Relaxed structures: Fm-3m NaI(100) on I4/mmm Rb2CaH4(001)

5 cells of NaI(100) on 5 of Rb2CaH4(001), with [03-1] along [2-10]; the film is strained by −1.2% and −1.2% in the plane and +0.8% along its normal. The learned potential PET-MAD placed the film on the substrate, for up to three pairs of terminations. DFT then relaxed up to 6 Å on each side of the interface, with the rest of the substrate held and the rest of the film rigid, and the same atoms of each slab alone.

The interface (15 Ca, 60 H, 30 I, 30 Na and 30 Rb atoms), relaxed in r2SCAN+rVV10:
165
Lattice="4.459 8.918 0 -8.918 4.459 0 0 0 51.84" pbc="T T F"
H -4.459 4.451 6.533
H 0 4.451 6.533
H -4.459 8.91 6.533
H 0 8.91 6.533
H -4.459 13.369 6.533
Rb -2.229 2.224 6.629
Rb -6.689 6.684 6.629
Rb -2.229 6.683 6.629
Rb 2.23 6.684 6.629
Rb -2.23 11.142 6.629
Ca -0.001 0.001 8.825
H -4.456 2.231 8.845
H 0.003 2.231 8.845
H -6.691 4.461 8.842
Ca -4.46 4.46 8.825
H -2.232 4.461 8.842
Ca -0.001 4.46 8.825
H 2.227 4.461 8.842
H -4.456 6.69 8.845
H 0.003 6.69 8.845
Ca -4.46 8.919 8.825
H -2.232 8.92 8.842
Ca -0.001 8.919 8.825
H 2.227 8.92 8.842
H -4.456 11.149 8.845
Rb -2.229 2.229 10.999
Rb -6.688 6.688 10.999
Rb -2.23 6.688 10.999
Rb 2.229 6.689 10.999
Rb -2.23 11.148 10.999
H 0 0 11.122
H -4.459 4.459 11.122
H 0 4.459 11.122
H -4.459 8.918 11.122
H 0 8.918 11.122
H -2.229 2.229 13.875
H -6.688 6.688 13.875
H -2.23 6.688 13.875
H 2.229 6.689 13.875
H -2.23 11.148 13.875
Rb 0 0 13.999
Rb -4.459 4.459 13.999
Rb 0 4.459 13.999
Rb -4.459 8.918 13.999
Rb 0 8.918 13.999
H -4.459 2.23 16.177
Ca -2.229 2.229 16.177
H 0 2.229 16.177
H -6.688 4.459 16.177
H -2.229 4.459 16.177
H 2.229 4.459 16.177
Ca -6.688 6.688 16.177
H -4.459 6.688 16.177
Ca -2.23 6.688 16.177
H 0 6.688 16.177
Ca 2.229 6.689 16.177
H -2.229 8.918 16.177
H 2.229 8.918 16.177
H -4.459 11.148 16.177
Ca -2.23 11.148 16.177
Rb 0 0 18.355
Rb -4.459 4.459 18.355
Rb 0 4.459 18.355
Rb -4.459 8.918 18.355
Rb 0 8.918 18.355
H -2.229 2.229 18.479
H -6.688 6.688 18.479
H -2.23 6.688 18.479
H 2.229 6.689 18.479
H -2.23 11.148 18.479
H 0 0 21.232
H -4.459 4.459 21.232
H 0 4.459 21.232
H -4.459 8.918 21.232
H 0 8.918 21.232
Rb -2.229 2.229 21.355
Rb -6.688 6.688 21.355
Rb -2.23 6.688 21.355
Rb 2.229 6.689 21.355
Rb -2.23 11.148 21.355
H -4.44 2.236 23.462
H -6.696 4.478 23.461
Ca -4.469 4.46 23.515
H -4.459 6.689 23.497
Ca -4.45 8.916 23.519
H -2.223 8.899 23.465
Ca 0.001 8.928 23.517
H 2.229 8.919 23.497
H -4.479 11.14 23.465
Ca -4.461 13.367 23.516
H -0.012 2.239 23.608
H 2.219 4.447 23.614
H -2.22 4.471 23.605
Ca -0.001 4.459 23.587
H 0.013 6.679 23.611
Rb -2.229 11.149 25.629
Rb -2.259 2.195 25.718
Rb -6.659 6.657 25.721
Rb -2.264 6.715 25.724
Rb 2.256 6.722 25.726
H -4.593 4.468 25.76
H -4.322 8.902 25.767
H 0.015 9.056 25.764
H -4.467 13.245 25.762
H -0.011 4.457 26.053
Na -0.028 4.455 28.4
I -0.479 1.374 29.142
I -3.113 4.902 29.142
I 0.411 7.536 29.14
I -5.869 8.47 29.141
I -2.263 11.146 29.272
Na -6.226 5.324 29.428
Na 3.557 7.181 29.43
Na -2.76 8.048 29.421
Na 0.835 10.648 29.418
Na -0.464 1.388 32.422
Na -3.102 4.884 32.42
Na 0.393 7.525 32.42
Na -5.884 8.487 32.422
I -0.034 4.456 32.458
I -6.25 5.343 32.497
I 3.537 7.159 32.498
I -2.738 8.028 32.495
I 0.852 10.671 32.494
Na -2.264 11.144 32.511
I -0.482 1.334 35.689
Na -0.036 4.455 35.689
I -3.158 4.901 35.689
Na -6.279 5.347 35.689
Na 3.531 7.13 35.689
I 0.409 7.576 35.689
Na -2.712 8.022 35.689
I -5.833 8.468 35.689
Na 0.855 10.698 35.689
I -2.266 11.144 35.689
Na -0.482 1.334 38.904
I -0.036 4.455 38.904
Na -3.158 4.901 38.904
I -6.279 5.347 38.904
I 3.531 7.13 38.904
Na 0.409 7.576 38.904
I -2.712 8.022 38.904
Na -5.833 8.468 38.904
I 0.855 10.698 38.904
Na -2.266 11.144 38.904
I -0.476 1.335 42.074
Na -0.023 4.46 42.143
I -3.151 4.902 42.074
Na -6.266 5.352 42.143
Na 3.544 7.136 42.143
I 0.416 7.577 42.074
Na -2.699 8.028 42.143
I -5.827 8.469 42.074
Na 0.869 10.703 42.143
I -2.26 11.145 42.074
Na -0.472 1.338 45.184
Na -3.147 4.905 45.184
Na 0.42 7.581 45.184
Na -5.822 8.473 45.184
Na -2.255 11.148 45.184
I -0.026 4.457 45.371
I -6.268 5.349 45.371
I 3.542 7.133 45.371
I -2.701 8.025 45.371
I 0.866 10.7 45.371

The strained slab of Fm-3m NaI(100) alone (30 I and 30 Na atoms), relaxed in r2SCAN+rVV10:
60
Lattice="4.459 8.918 0 -8.918 4.459 0 0 0 30.24" pbc="T T F"
I -0.484 1.333 7.056
I -3.162 4.901 7.057
I 0.406 7.579 7.056
I -5.832 8.47 7.056
I -2.265 11.144 7.052
Na -0.039 4.457 7.232
Na -6.28 5.347 7.234
Na 3.534 7.138 7.234
Na -2.719 8.029 7.232
Na 0.85 10.695 7.232
Na -0.485 1.341 10.263
I -0.041 4.454 10.34
Na -3.154 4.899 10.264
I -6.284 5.346 10.339
I 3.527 7.129 10.34
Na 0.406 7.569 10.264
I -2.717 8.021 10.339
Na -5.843 8.47 10.263
I 0.851 10.697 10.339
Na -2.268 11.143 10.27
I -0.492 1.332 13.506
Na -0.046 4.454 13.506
I -3.167 4.9 13.506
Na -6.289 5.346 13.506
Na 3.521 7.129 13.506
I 0.4 7.575 13.506
Na -2.721 8.021 13.506
I -5.843 8.467 13.506
Na 0.846 10.696 13.506
I -2.276 11.142 13.506
Na -0.492 1.332 16.72
I -0.046 4.454 16.72
Na -3.167 4.9 16.72
I -6.289 5.346 16.72
I 3.521 7.129 16.72
Na 0.4 7.575 16.72
I -2.721 8.021 16.72
Na -5.843 8.467 16.72
I 0.846 10.696 16.72
Na -2.276 11.142 16.72
I -0.486 1.333 19.891
I -3.161 4.901 19.891
I 0.406 7.576 19.891
I -5.836 8.468 19.891
I -2.269 11.143 19.891
Na -0.033 4.459 19.959
Na -6.276 5.351 19.959
Na 3.534 7.134 19.959
Na -2.708 8.026 19.959
Na 0.859 10.702 19.959
Na -0.481 1.337 23
Na -3.157 4.904 23
Na 0.411 7.579 23
Na -5.832 8.471 23
Na -2.265 11.147 23
I -0.035 4.456 23.188
I -6.278 5.348 23.188
I 3.532 7.131 23.188
I -2.71 8.023 23.188
I 0.857 10.699 23.188
